Relaxed point defects in Tl8Ge5O14 (R-3c)

Each is one defect in a periodic cell, named by the atoms that it adds and removes. Nearby atoms may have rearranged, and its site needn't be the most stable one. Unless it was free, the lattice is the bulk crystal's, which may come from another functional.

One interstitial H atom (Ge10HO28Tl16, charge +1), loosely relaxed in r2SCAN:
55
Lattice="-4.7858 -8.2893 0 -9.5717 0 0 -4.7858 -2.7631 -13.4881" pbc="T T T"
O -9.494 -5.585 -13.181
Tl -10.925 -3.715 -12.217
Ge -14.528 -8.119 -12.116
Tl -10.407 -7.567 -11.951
Tl -7.319 -5.054 -12.048
O -13.247 -9.26 -11.646
O -14.11 -6.489 -11.559
O -16.076 -8.691 -11.456
Tl -4.791 -2.619 -11.351
O -11.448 -5.643 -10.745
O -8.991 -3.673 -10.714
O -8.458 -6.766 -10.55
Ge -8.333 -2.11 -10.255
Ge -13.102 -5.876 -10.198
Ge -7.471 -8.126 -10.046
O -6.662 -2.209 -9.731
O -13.831 -4.391 -9.618
O -8.425 -9.487 -9.492
O -14.173 -9.811 -8.93
O -13.035 -7.142 -8.923
Tl -9.643 -5.339 -8.879
O -15.916 -7.508 -8.792
Ge -14.34 -8.166 -8.283
Tl -6.338 -4.372 -8.223
Tl -12.183 -3.042 -8.169
Tl -10.436 -8.892 -8.051
O -4.824 -2.815 -6.987
O -14.278 -8.232 -6.543
Tl -8.72 -2.187 -5.576
Tl -6.928 -7.941 -5.464
Tl -12.791 -6.661 -5.31
Ge -4.785 -2.868 -5.255
O -3.224 -3.526 -4.658
O -6.065 -3.925 -4.62
O -4.95 -1.21 -4.614
Tl -9.426 -5.773 -4.449
O -10.743 -1.549 -4.063
O -12.524 -8.853 -3.903
O -5.342 -6.668 -3.881
Ge -11.766 -2.795 -3.408
Ge -10.867 -8.944 -3.333
Ge -5.977 -5.139 -3.294
O -10.69 -4.12 -2.816
O -10.282 -7.41 -2.702
O -7.607 -5.261 -2.644
Tl -14.431 -8.503 -2.276
O -4.827 -4.55 -2.031
O -3.122 -2.212 -2.008
O -6.033 -1.91 -2.043
H -10.716 -4.393 -1.88
Ge -4.674 -2.881 -1.425
Tl -8.228 -7.279 -1.19
Tl -8.356 -3.337 -1.22
Tl -12.022 -6.567 -0.925
O -9.905 -5.331 -0.377

One interstitial H atom (Ge10HO28Tl16, charge -1), loosely relaxed in r2SCAN:
55
Lattice="-4.7858 -8.2893 0 -9.5717 0 0 -4.7858 -2.7631 -13.4881" pbc="T T T"
O -9.6 -5.472 -13.183
H -14.433 -10.236 -12.712
Ge -14.354 -8.697 -12.112
Tl -10.411 -7.672 -12.125
Tl -11.146 -3.776 -12.076
Tl -7.399 -5.181 -12.013
O -16.044 -8.982 -11.469
O -14.234 -6.945 -11.427
Tl -4.931 -2.827 -11.374
O -12.933 -9.213 -11.059
O -8.442 -6.974 -10.614
O -11.477 -6.041 -10.635
O -9.064 -3.78 -10.559
Ge -13.182 -6.208 -10.212
Ge -7.467 -8.363 -10.143
Ge -8.273 -2.325 -9.965
O -13.848 -4.624 -9.764
O -8.499 -9.7 -9.623
O -6.618 -2.635 -9.448
Tl -9.669 -5.609 -8.89
O -16.041 -7.87 -8.728
O -13.207 -7.161 -8.668
O -14.033 -10.012 -8.564
Tl -12.186 -3.254 -8.376
Tl -10.421 -9.05 -8.129
Ge -14.428 -8.329 -8.139
Tl -6.151 -4.666 -8.083
O -4.695 -2.835 -7.036
O -14.439 -8.245 -6.392
Tl -12.931 -6.498 -5.43
Tl -7.036 -7.81 -5.265
Ge -4.705 -2.748 -5.301
Tl -8.774 -2.044 -5.335
O -4.999 -1.075 -4.762
O -6.032 -3.764 -4.706
Tl -9.56 -5.406 -4.571
O -3.151 -3.311 -4.649
O -12.465 -8.534 -3.948
O -5.379 -6.475 -3.865
O -10.757 -1.302 -3.866
Ge -10.803 -8.727 -3.42
Ge -6.062 -4.942 -3.351
Ge -11.698 -2.675 -3.317
O -10.081 -7.223 -2.878
O -7.731 -5.034 -2.832
O -10.698 -4.013 -2.788
Tl -14.248 -8.19 -2.121
O -6.039 -1.632 -2.079
O -4.997 -4.339 -2.039
O -3.183 -2.085 -1.99
Tl -8.049 -7.158 -1.388
Tl -11.661 -5.853 -1.352
Ge -4.761 -2.686 -1.429
Tl -8.758 -3.32 -1.241
O -9.469 -5.366 -0.329

One interstitial H atom (Ge10HO28Tl16, atomic moments summing to 0.4 μB), loosely relaxed in r2SCAN:
55
Lattice="-4.7858 -8.2893 0 -9.5717 0 0 -4.7858 -2.7631 -13.4881" pbc="T T T"
O -9.524 -5.561 -13.193
Tl -10.958 -3.688 -12.212
Ge -14.506 -8.113 -12.111
Tl -7.32 -5.05 -12.126
Tl -10.353 -7.593 -12.001
O -13.196 -9.218 -11.613
O -14.143 -6.479 -11.515
O -16.034 -8.725 -11.428
Tl -4.796 -2.646 -11.35
O -11.431 -5.698 -10.75
O -8.973 -3.659 -10.736
O -8.421 -6.761 -10.555
Ge -8.309 -2.106 -10.253
Ge -13.082 -5.891 -10.184
Ge -7.45 -8.128 -10.047
O -6.644 -2.22 -9.703
O -13.786 -4.393 -9.596
O -8.419 -9.482 -9.494
O -14.148 -9.818 -8.917
O -13.03 -7.138 -8.888
Tl -9.64 -5.33 -8.924
O -15.908 -7.526 -8.774
Ge -14.331 -8.177 -8.264
Tl -6.321 -4.38 -8.228
Tl -12.167 -3.019 -8.15
Tl -10.422 -8.876 -8.054
O -4.831 -2.808 -6.993
O -14.281 -8.246 -6.525
Tl -8.719 -2.2 -5.551
Tl -6.934 -7.954 -5.44
Tl -12.79 -6.662 -5.295
Ge -4.802 -2.866 -5.257
O -3.238 -3.521 -4.662
O -6.083 -3.931 -4.641
O -4.97 -1.208 -4.622
Tl -9.424 -5.775 -4.456
O -10.74 -1.558 -4.067
O -12.546 -8.844 -3.923
O -5.342 -6.656 -3.904
Ge -11.771 -2.796 -3.412
Ge -10.891 -8.927 -3.34
Ge -5.995 -5.139 -3.301
O -10.688 -4.117 -2.817
O -10.286 -7.389 -2.746
O -7.626 -5.26 -2.657
Tl -14.454 -8.466 -2.234
O -6.049 -1.912 -2.067
O -4.842 -4.548 -2.04
O -3.131 -2.206 -2.017
H -10.764 -4.42 -1.892
Ge -4.688 -2.875 -1.439
Tl -8.26 -7.318 -1.18
Tl -8.382 -3.331 -1.22
Tl -12.058 -6.56 -0.891
O -9.883 -5.321 -0.367
